Relaxed structures from a DFT study of these cases:
- MoO2Cl2 adsorbed on a full inhibitor layer of ethanol (bound by EtOH → C2H5O* + ½ H2; 6.7 per nm²) on bare TiN(100)
- the reaction [C2H5O]* + MoO2Cl2 → Cl* + [C2H5O]MoO2Cl at a full inhibitor layer of ethanol (bound by EtOH → C2H5O* + ½ H2; 6.7 per nm²) on bare TiN(100)
- MoO2Cl2 adsorbed on a full inhibitor layer of ethanol (bound by EtOH → C2H5O* + ½ H2; 6.7 per nm²), less one molecule per cell, on bare TiN(100)
- the reaction [C2H5O]* + MoO2Cl2 → Cl* + [C2H5O]MoO2Cl at a full inhibitor layer of ethanol (bound by EtOH → C2H5O* + ½ H2; 6.7 per nm²), less one molecule per cell, on bare TiN(100)

They can include metastable forms and reference structures, such as a clean host or a free molecule. Learned potentials proposed many of the starting structures, and made any amorphous part.

A slab (C22ClH55N80O11Ti80), relaxed in r2SCAN+rVV10 with the first 80 atoms held:
249
Lattice="13.3585 0 0 0 13.3585 0 0 0 27.5" pbc="T T F"
N 0 0 6
N 6.679 0 6
Ti 4.676 0.668 6
Ti 11.355 0.668 6
N 2.672 1.336 6
N 9.351 1.336 6
Ti 0.668 2.004 6
Ti 7.347 2.004 6
N 5.343 2.672 6
N 12.023 2.672 6
Ti 3.34 3.34 6
Ti 10.019 3.34 6
N 1.336 4.008 6
N 8.015 4.008 6
Ti 6.011 4.676 6
Ti 12.691 4.676 6
N 4.008 5.343 6
N 10.687 5.343 6
Ti 2.004 6.011 6
Ti 8.683 6.011 6
N 0 6.679 6
N 6.679 6.679 6
Ti 4.676 7.347 6
Ti 11.355 7.347 6
N 2.672 8.015 6
N 9.351 8.015 6
Ti 0.668 8.683 6
Ti 7.347 8.683 6
N 5.343 9.351 6
N 12.023 9.351 6
Ti 3.34 10.019 6
Ti 10.019 10.019 6
N 1.336 10.687 6
N 8.015 10.687 6
Ti 6.011 11.355 6
Ti 12.691 11.355 6
N 4.008 12.023 6
N 10.687 12.023 6
Ti 2.004 12.691 6
Ti 8.683 12.691 6
Ti 0 0 8.112
Ti 6.679 0 8.112
N 4.676 0.668 8.112
N 11.355 0.668 8.112
Ti 2.672 1.336 8.112
Ti 9.351 1.336 8.112
N 0.668 2.004 8.112
N 7.347 2.004 8.112
Ti 5.343 2.672 8.112
Ti 12.023 2.672 8.112
N 3.34 3.34 8.112
N 10.019 3.34 8.112
Ti 1.336 4.008 8.112
Ti 8.015 4.008 8.112
N 6.011 4.676 8.112
N 12.691 4.676 8.112
Ti 4.008 5.343 8.112
Ti 10.687 5.343 8.112
N 2.004 6.011 8.112
N 8.683 6.011 8.112
Ti 0 6.679 8.112
Ti 6.679 6.679 8.112
N 4.676 7.347 8.112
N 11.355 7.347 8.112
Ti 2.672 8.015 8.112
Ti 9.351 8.015 8.112
N 0.668 8.683 8.112
N 7.347 8.683 8.112
Ti 5.343 9.351 8.112
Ti 12.023 9.351 8.112
N 3.34 10.019 8.112
N 10.019 10.019 8.112
Ti 1.336 10.687 8.112
Ti 8.015 10.687 8.112
N 6.011 11.355 8.112
N 12.691 11.355 8.112
Ti 4.008 12.023 8.112
Ti 10.687 12.023 8.112
N 2.004 12.691 8.112
N 8.683 12.691 8.112
Ti 4.671 0.644 10.215
Ti 11.347 0.673 10.223
N 9.35 1.342 10.234
Ti 0.663 2.002 10.214
Ti 7.347 2.004 10.225
N 5.347 2.676 10.243
Ti 3.341 3.325 10.218
Ti 10.027 3.36 10.228
N 1.333 4.019 10.232
Ti 12.652 4.649 10.21
Ti 6.017 4.726 10.224
Ti 2.053 6.039 10.213
Ti 8.679 5.974 10.224
N 0.008 6.668 10.233
Ti 4.678 7.34 10.244
Ti 11.353 7.352 10.213
N 9.342 8.016 10.243
Ti 7.304 8.648 10.227
Ti 0.664 8.688 10.217
Ti 3.374 9.992 10.232
Ti 10.058 10.039 10.207
N 1.34 10.696 10.242
Ti 12.646 11.334 10.212
Ti 5.988 11.391 10.216
Ti 2.047 12.716 10.214
Ti 8.689 12.687 10.225
N 0.003 13.346 10.234
N 6.683 0.006 10.251
N 2.672 1.341 10.257
N 12.019 2.665 10.26
N 8.012 4.002 10.263
N 4.013 5.341 10.268
N 10.682 5.349 10.262
N 6.681 6.679 10.267
N 2.678 8.021 10.264
N 12.026 9.344 10.255
N 5.351 9.352 10.275
N 8.012 10.676 10.252
N 4.003 12.017 10.266
N 10.682 12.029 10.263
Ti 13.348 0.012 12.201
Ti 9.348 1.325 12.214
Ti 5.341 2.663 12.208
Ti 1.331 3.995 12.202
Ti 0.001 6.697 12.197
Ti 9.354 8.018 12.208
Ti 1.332 10.671 12.205
Ti 8.017 10.702 12.224
N 4.67 0.686 12.32
N 11.355 0.667 12.315
N 0.66 2.004 12.29
N 7.342 2 12.289
N 3.334 3.332 12.294
N 10.024 3.333 12.297
N 6.016 4.661 12.311
N 12.703 4.678 12.306
N 1.987 6.004 12.312
N 8.684 6.016 12.303
N 4.682 7.353 12.322
N 11.362 7.356 12.291
N 0.669 8.683 12.295
N 7.38 8.677 12.3
N 3.331 10.011 12.314
N 10.008 10.009 12.326
N 6.027 11.381 12.262
N 12.705 11.354 12.323
N 1.973 12.693 12.305
N 8.679 12.689 12.326
Ti 5.366 9.36 12.433
Ti 10.704 5.337 12.537
Ti 3.999 12.043 12.544
Ti 2.655 1.352 12.561
Ti 12.03 2.671 12.586
Ti 8.001 4.006 12.562
Ti 3.996 5.34 12.555
Ti 2.676 8.02 12.577
Ti 12.022 9.338 12.561
Ti 10.694 12.012 12.581
Ti 6.685 13.354 12.592
Ti 6.699 6.675 12.662
O 10.704 5.544 14.349
O 3.787 11.939 14.339
O 6.619 0.072 14.379
O 2.481 1.397 14.376
O 12.067 2.681 14.388
O 8.068 3.774 14.379
O 3.99 5.12 14.359
O 6.74 6.62 14.432
O 2.522 7.928 14.374
O 12.126 9.327 14.374
O 10.69 12.137 14.392
H 8.372 1.774 14.698
Cl 5.705 9.64 14.723
H 9.816 2.817 14.804
H 3.968 3.126 14.836
H 10.574 7.549 14.777
H 10.55 0.753 14.905
H 13.153 5.075 14.949
H 3.112 10.089 14.901
H 1.903 11.384 14.877
H 0.536 1.262 14.991
C 8.752 2.749 15.055
H 1.011 3.778 15.126
H 5.51 3.98 15.106
H 9.107 6.579 15.083
H 0.707 7.366 15.141
C 2.952 11.144 15.135
C 4.416 4.066 15.188
H 1.992 6.13 15.154
C 10.201 6.583 15.155
H 0.595 9.685 15.207
H 12.814 11.052 15.211
H 4.838 0.459 15.291
C 1.537 0.924 15.298
C 1.787 7.194 15.313
C 10.36 13.12 15.338
H 1.532 13.188 15.273
C 12.9 9.966 15.351
C 5.909 0.589 15.478
H 6.116 1.667 15.547
C 12.345 3.226 15.646
C 0.113 4.234 15.564
H 9.287 13.044 15.563
C 6.422 6.848 15.783
H 5.33 6.886 15.857
H 11.442 3.716 16.025
H 6.795 7.839 16.05
H 12.598 2.409 16.335
H 12.249 13.063 16.375
H 6.693 4.808 16.469
C 8.592 2.805 16.562
C 4 4.299 16.628
H 0.377 4.61 16.556
C 10.652 6.424 16.594
C 3.186 11.375 16.614
H 6.168 12.165 16.635
C 11.184 12.973 16.603
C 1.848 1.399 16.705
H 2.914 4.375 16.7
C 7.005 5.816 16.723
H 8.092 5.84 16.711
H 11.742 6.429 16.653
C 2.16 7.593 16.725
C 12.449 9.578 16.743
C 6.326 13.238 16.749
H 1.726 2.476 16.799
H 7.546 2.725 16.864
H 3.232 7.456 16.877
H 12.634 8.52 16.932
H 1.92 8.64 16.915
H 11.38 9.765 16.854
H 4.155 10.965 16.9
H 3.169 12.436 16.858
H 7.38 0.057 16.969
H 2.879 1.155 16.965
H 9.139 1.973 17.013
H 8.994 3.735 16.962
H 4.432 5.217 17.022
H 10.292 5.485 17.018
H 11.011 12.006 17.075
H 10.27 7.245 17.204
H 2.412 10.875 17.201
H 10.922 0.4 17.317
H 4.327 3.464 17.254
H 1.186 0.91 17.425
H 1.622 6.978 17.451
H 12.986 10.162 17.495
H 5.733 0.237 17.596
H 6.673 6.043 17.74

A slab (C22Cl2H55MoN80O13Ti80), relaxed in r2SCAN+rVV10 with the first 80 atoms held:
253
Lattice="13.3585 0 0 0 13.3585 0 0 0 25" pbc="T T F"
N 0 0 6
N 6.679 0 6
Ti 4.676 0.668 6
Ti 11.355 0.668 6
N 2.672 1.336 6
N 9.351 1.336 6
Ti 0.668 2.004 6
Ti 7.347 2.004 6
N 5.343 2.672 6
N 12.023 2.672 6
Ti 3.34 3.34 6
Ti 10.019 3.34 6
N 1.336 4.008 6
N 8.015 4.008 6
Ti 6.011 4.676 6
Ti 12.691 4.676 6
N 4.008 5.343 6
N 10.687 5.343 6
Ti 2.004 6.011 6
Ti 8.683 6.011 6
N 0 6.679 6
N 6.679 6.679 6
Ti 4.676 7.347 6
Ti 11.355 7.347 6
N 2.672 8.015 6
N 9.351 8.015 6
Ti 0.668 8.683 6
Ti 7.347 8.683 6
N 5.343 9.351 6
N 12.023 9.351 6
Ti 3.34 10.019 6
Ti 10.019 10.019 6
N 1.336 10.687 6
N 8.015 10.687 6
Ti 6.011 11.355 6
Ti 12.691 11.355 6
N 4.008 12.023 6
N 10.687 12.023 6
Ti 2.004 12.691 6
Ti 8.683 12.691 6
Ti 0 0 8.112
Ti 6.679 0 8.112
N 4.676 0.668 8.112
N 11.355 0.668 8.112
Ti 2.672 1.336 8.112
Ti 9.351 1.336 8.112
N 0.668 2.004 8.112
N 7.347 2.004 8.112
Ti 5.343 2.672 8.112
Ti 12.023 2.672 8.112
N 3.34 3.34 8.112
N 10.019 3.34 8.112
Ti 1.336 4.008 8.112
Ti 8.015 4.008 8.112
N 6.011 4.676 8.112
N 12.691 4.676 8.112
Ti 4.008 5.343 8.112
Ti 10.687 5.343 8.112
N 2.004 6.011 8.112
N 8.683 6.011 8.112
Ti 0 6.679 8.112
Ti 6.679 6.679 8.112
N 4.676 7.347 8.112
N 11.355 7.347 8.112
Ti 2.672 8.015 8.112
Ti 9.351 8.015 8.112
N 0.668 8.683 8.112
N 7.347 8.683 8.112
Ti 5.343 9.351 8.112
Ti 12.023 9.351 8.112
N 3.34 10.019 8.112
N 10.019 10.019 8.112
Ti 1.336 10.687 8.112
Ti 8.015 10.687 8.112
N 6.011 11.355 8.112
N 12.691 11.355 8.112
Ti 4.008 12.023 8.112
Ti 10.687 12.023 8.112
N 2.004 12.691 8.112
N 8.683 12.691 8.112
Ti 4.665 0.639 10.225
N 9.343 1.34 10.242
Ti 0.671 1.976 10.227
Ti 7.369 1.991 10.228
Ti 3.328 3.332 10.218
Ti 10.012 3.352 10.236
N 1.327 4.013 10.244
Ti 12.651 4.649 10.22
Ti 6.024 4.713 10.223
Ti 2.045 6.041 10.212
Ti 8.681 5.968 10.219
N 0.003 6.669 10.229
Ti 4.668 7.318 10.217
Ti 11.35 7.356 10.214
N 9.348 8.015 10.24
Ti 0.665 8.686 10.211
Ti 7.342 8.677 10.222
N 5.346 9.355 10.242
N 12.021 9.352 10.246
Ti 3.345 10.007 10.216
Ti 10.023 10.055 10.214
N 1.333 10.698 10.239
Ti 6.027 11.399 10.224
Ti 12.663 11.357 10.219
N 10.678 12.026 10.245
Ti 2.027 12.723 10.223
Ti 8.668 12.682 10.241
N 6.676 0.009 10.257
N 2.676 1.341 10.256
N 5.348 2.672 10.251
N 12.023 2.665 10.266
N 8.012 4 10.261
N 4.013 5.336 10.262
N 10.685 5.345 10.259
N 6.684 6.683 10.259
N 2.675 8.02 10.251
N 8.011 10.686 10.258
N 4.01 12.015 10.265
N 13.356 13.352 10.259
Ti 11.34 0.678 10.364
Ti 5.34 2.679 12.211
Ti 1.338 3.999 12.223
Ti 0 6.695 12.195
Ti 9.355 8.022 12.204
Ti 5.341 9.342 12.207
Ti 1.335 10.66 12.208
N 4.673 0.677 12.311
N 11.351 0.655 12.334
N 0.684 2.013 12.307
N 7.309 2.014 12.296
N 3.34 3.343 12.294
N 10.03 3.365 12.288
N 6.018 4.671 12.294
N 12.705 4.69 12.303
N 1.992 6.011 12.319
N 8.691 6.028 12.306
N 4.677 7.367 12.305
N 11.359 7.359 12.29
N 0.673 8.679 12.288
N 7.344 8.679 12.284
N 3.332 9.996 12.299
N 10.021 9.994 12.303
N 6.009 11.337 12.307
N 12.707 11.338 12.29
N 2.015 12.686 12.286
N 8.648 12.68 12.285
Ti 0.045 13.357 12.395
Ti 9.336 1.342 12.462
Ti 12.021 2.681 12.498
Ti 3.999 5.353 12.525
Ti 3.984 12.013 12.543
Ti 10.684 12.002 12.543
Ti 2.694 1.361 12.635
Ti 8.006 4.003 12.624
Ti 10.706 5.355 12.572
Ti 6.704 6.684 12.574
Ti 2.666 8.025 12.58
Ti 12.025 9.343 12.561
Ti 7.997 10.684 12.573
Ti 6.661 0.016 12.673
O 9.364 1.372 14.343
O 4.079 5.217 14.334
O 3.954 11.772 14.333
O 6.66 0.006 14.44
Mo 11.09 0.674 14.394
O 2.797 1.421 14.409
O 8.041 3.999 14.383
O 10.807 5.562 14.369
O 6.693 6.833 14.379
O 2.532 7.961 14.397
O 12.187 9.37 14.357
O 8.112 10.473 14.356
O 10.709 12.149 14.377
O 12.031 2.542 14.475
H 0.146 4.825 14.65
H 1.25 3.394 14.775
H 4.935 3.417 14.82
H 4.204 9.794 14.786
H 0.165 10.855 14.802
Cl 0.133 13.319 14.806
H 10.907 7.542 14.877
H 9.939 9.754 14.923
H 2.144 6.086 15.086
H 0.747 7.186 15.059
H 8.561 8.637 15.105
H 6.27 8.688 15.127
C 4.83 4.443 15.224
H 4.964 7.487 15.247
C 8.89 9.681 15.226
C 0.466 3.987 15.269
H 5.843 4.851 15.28
C 10.504 6.601 15.271
H 9.412 6.696 15.332
C 1.83 7.115 15.277
C 6.049 7.631 15.342
C 13.112 9.943 15.255
C 4.312 10.784 15.259
H 0.576 9.238 15.392
H 3.96 0.194 15.516
H 5.369 10.918 15.528
C 3.469 1.161 15.62
C 12.645 3.117 15.627
H 9.622 3.834 15.641
H 4.255 1.911 15.739
C 8.551 4.051 15.692
H 7.38 11.943 15.677
C 7.215 13.017 15.697
H 8.196 0.134 15.769
H 11.883 3.701 16.148
H 8.417 5.077 16.053
H 8.033 2.062 16.248
H 0.908 4.397 16.18
H 2.379 10.685 16.191
H 12.949 2.299 16.283
H 11.679 11.041 16.423
H 3.156 3.991 16.501
C 3.42 10.834 16.482
C 7.865 3.071 16.609
C 4.164 4.397 16.584
C 11.089 6.349 16.646
H 12.177 6.262 16.59
C 12.463 10.299 16.574
H 6.795 3.269 16.671
C 6.518 7.291 16.745
C 2.085 7.47 16.728
C 8.756 10.108 16.673
H 1.85 0.35 16.811
Cl 10.822 0.665 16.802
C 2.555 1.178 16.828
H 9.157 11.114 16.812
C 6.343 0.029 16.876
H 6.072 1.084 16.869
H 1.987 2.107 16.888
H 3.158 7.466 16.929
H 7.592 7.46 16.85
H 5.431 12.793 16.911
H 4.098 5.401 17.004
H 6.311 6.248 16.986
H 1.694 8.454 16.985
H 12.042 9.409 17.047
H 7.715 10.084 17.005
H 3.498 11.795 16.991
H 10.688 5.439 17.094
H 3.7 10.046 17.186
H 13.209 10.728 17.248
H 4.728 3.771 17.279
H 10.851 7.188 17.305
H 9.33 9.426 17.306
H 1.611 6.732 17.38
H 6.004 7.921 17.474
H 8.292 3.149 17.612
H 3.167 1.099 17.731
H 6.912 13.194 17.789

A slab (C22Cl2H55MoN80O13Ti80), relaxed in r2SCAN+rVV10 with the first 80 atoms held:
253
Lattice="13.3585 0 0 0 13.3585 0 0 0 25" pbc="T T F"
N 0 0 6
N 6.679 0 6
Ti 4.676 0.668 6
Ti 11.355 0.668 6
N 2.672 1.336 6
N 9.351 1.336 6
Ti 0.668 2.004 6
Ti 7.347 2.004 6
N 5.343 2.672 6
N 12.023 2.672 6
Ti 3.34 3.34 6
Ti 10.019 3.34 6
N 1.336 4.008 6
N 8.015 4.008 6
Ti 6.011 4.676 6
Ti 12.691 4.676 6
N 4.008 5.343 6
N 10.687 5.343 6
Ti 2.004 6.011 6
Ti 8.683 6.011 6
N 0 6.679 6
N 6.679 6.679 6
Ti 4.676 7.347 6
Ti 11.355 7.347 6
N 2.672 8.015 6
N 9.351 8.015 6
Ti 0.668 8.683 6
Ti 7.347 8.683 6
N 5.343 9.351 6
N 12.023 9.351 6
Ti 3.34 10.019 6
Ti 10.019 10.019 6
N 1.336 10.687 6
N 8.015 10.687 6
Ti 6.011 11.355 6
Ti 12.691 11.355 6
N 4.008 12.023 6
N 10.687 12.023 6
Ti 2.004 12.691 6
Ti 8.683 12.691 6
Ti 0 0 8.112
Ti 6.679 0 8.112
N 4.676 0.668 8.112
N 11.355 0.668 8.112
Ti 2.672 1.336 8.112
Ti 9.351 1.336 8.112
N 0.668 2.004 8.112
N 7.347 2.004 8.112
Ti 5.343 2.672 8.112
Ti 12.023 2.672 8.112
N 3.34 3.34 8.112
N 10.019 3.34 8.112
Ti 1.336 4.008 8.112
Ti 8.015 4.008 8.112
N 6.011 4.676 8.112
N 12.691 4.676 8.112
Ti 4.008 5.343 8.112
Ti 10.687 5.343 8.112
N 2.004 6.011 8.112
N 8.683 6.011 8.112
Ti 0 6.679 8.112
Ti 6.679 6.679 8.112
N 4.676 7.347 8.112
N 11.355 7.347 8.112
Ti 2.672 8.015 8.112
Ti 9.351 8.015 8.112
N 0.668 8.683 8.112
N 7.347 8.683 8.112
Ti 5.343 9.351 8.112
Ti 12.023 9.351 8.112
N 3.34 10.019 8.112
N 10.019 10.019 8.112
Ti 1.336 10.687 8.112
Ti 8.015 10.687 8.112
N 6.011 11.355 8.112
N 12.691 11.355 8.112
Ti 4.008 12.023 8.112
Ti 10.687 12.023 8.112
N 2.004 12.691 8.112
N 8.683 12.691 8.112
Ti 4.659 0.639 10.221
Ti 0.669 1.976 10.209
Ti 7.367 1.999 10.235
N 5.346 2.671 10.25
Ti 3.33 3.331 10.224
Ti 10.011 3.347 10.245
N 1.326 4.014 10.246
Ti 12.648 4.649 10.224
Ti 6.017 4.713 10.224
Ti 2.048 6.045 10.207
Ti 8.677 5.963 10.226
N 0.003 6.669 10.231
Ti 4.668 7.318 10.221
Ti 11.35 7.36 10.216
N 2.676 8.022 10.25
N 9.347 8.012 10.242
Ti 0.665 8.685 10.208
Ti 7.344 8.676 10.226
N 5.348 9.351 10.24
N 12.021 9.353 10.243
Ti 3.35 10.009 10.212
Ti 10.022 10.049 10.214
N 1.336 10.699 10.237
Ti 6.033 11.385 10.217
Ti 12.662 11.357 10.209
N 10.681 12.026 10.242
Ti 2.022 12.729 10.219
Ti 8.682 12.677 10.234
N 0.007 13.352 10.23
N 6.68 0.006 10.259
N 2.674 1.343 10.251
N 9.352 1.336 10.273
N 12.017 2.669 10.266
N 8.01 4 10.266
N 4.01 5.335 10.263
N 10.681 5.345 10.27
N 6.682 6.682 10.262
N 8.016 10.682 10.252
N 4.011 12.015 10.259
Ti 11.352 0.682 10.364
Ti 5.329 2.67 12.21
Ti 1.339 4.003 12.215
Ti 0.002 6.696 12.196
Ti 9.353 8.024 12.208
Ti 5.346 9.349 12.21
Ti 1.341 10.669 12.203
N 4.66 0.68 12.29
N 11.357 0.656 12.333
N 0.683 2.027 12.283
N 7.319 2.015 12.295
N 3.332 3.332 12.313
N 10.021 3.352 12.326
N 6 4.668 12.301
N 12.702 4.696 12.319
N 1.986 6.017 12.311
N 8.679 6.022 12.307
N 4.673 7.363 12.311
N 11.368 7.372 12.279
N 0.674 8.683 12.282
N 7.344 8.675 12.297
N 3.336 10.005 12.292
N 10.02 9.992 12.311
N 6.022 11.331 12.292
N 12.715 11.329 12.264
N 2.023 12.68 12.294
N 8.671 12.679 12.292
Ti 9.327 1.349 12.421
Ti 0.022 0.002 12.454
Ti 12.035 2.677 12.515
Ti 3.985 12.025 12.536
Ti 10.681 11.999 12.525
Ti 2.67 1.343 12.649
Ti 7.986 4.009 12.64
Ti 3.991 5.355 12.551
Ti 10.699 5.358 12.557
Ti 6.69 6.682 12.589
Ti 2.671 8.036 12.575
Ti 12.04 9.352 12.576
Ti 8.011 10.668 12.615
Ti 6.674 13.331 12.553
O 6.55 0.09 14.331
O 10.724 5.694 14.348
O 4.043 11.797 14.326
O 0.004 13.344 14.33
Mo 11.561 0.502 14.393
O 2.648 1.279 14.425
O 7.921 4.021 14.418
O 3.97 5.222 14.356
O 6.666 6.809 14.392
O 2.531 8.017 14.387
O 12.239 9.44 14.363
O 8.096 10.552 14.383
O 10.779 12.112 14.36
O 12.071 2.544 14.487
H 4.513 9.832 14.632
H 0.046 4.972 14.711
H 10.848 7.71 14.693
Cl 9.274 1.359 14.828
H 4.996 1.232 14.967
H 4.041 3.278 14.986
H 9.263 6.966 15.015
H 0.665 7.441 15.028
H 13.075 11.219 14.953
H 6.603 1.982 15.086
H 1.066 3.549 15.105
H 1.948 6.204 15.096
C 10.353 6.824 15.105
H 6.341 8.68 15.141
H 0.757 9.779 15.102
C 4.608 10.811 15.142
C 6.046 1.046 15.227
H 5.529 4.234 15.209
H 9.88 10.058 15.237
C 13.089 10.163 15.237
C 4.434 4.265 15.275
C 1.731 7.262 15.267
H 4.99 7.532 15.302
H 5.676 11.028 15.271
C 0.23 4.178 15.434
C 6.082 7.635 15.369
C 8.824 10.134 15.517
H 1.98 13.022 15.472
C 12.341 3.351 15.634
C 2.548 0.577 15.654
H 9.475 4.198 15.701
C 8.4 4.383 15.691
H 11.483 4.005 15.797
H 8.233 5.456 15.796
H 8.464 9.134 15.793
H 3.559 0.293 15.951
H 2.823 10.528 16.302
H 0.523 4.643 16.379
H 9.023 12.087 16.374
H 0.845 1.59 16.478
H 12.435 2.679 16.488
C 3.885 10.707 16.47
H 11.833 6.559 16.644
C 10.752 6.696 16.562
C 6.166 0.572 16.658
C 1.886 1.404 16.727
H 2.893 4.617 16.742
C 3.982 4.595 16.683
C 1.997 7.619 16.714
C 12.646 10.018 16.674
C 8.646 11.105 16.66
Cl 11.739 0.272 16.797
H 7.985 2.593 16.839
C 6.569 7.29 16.763
H 11.65 10.445 16.797
H 5.647 12.98 16.787
H 7.212 0.429 16.929
H 2.41 2.348 16.884
C 7.753 3.655 16.851
H 6.671 3.784 16.871
H 7.645 7.449 16.861
H 3.055 7.482 16.945
H 1.727 8.652 16.93
H 7.593 11.188 16.938
H 4.36 5.568 16.997
H 6.358 6.248 17.006
H 12.639 8.971 16.984
H 10.259 5.855 17.051
H 10.488 7.613 17.095
H 4.287 9.874 17.052
H 3.993 11.621 17.055
H 5.722 1.303 17.339
H 13.321 10.576 17.327
H 4.344 3.841 17.386
H 1.416 6.969 17.372
H 6.068 7.925 17.499
H 9.208 10.763 17.532
H 1.899 0.843 17.665
H 8.154 4.075 17.777
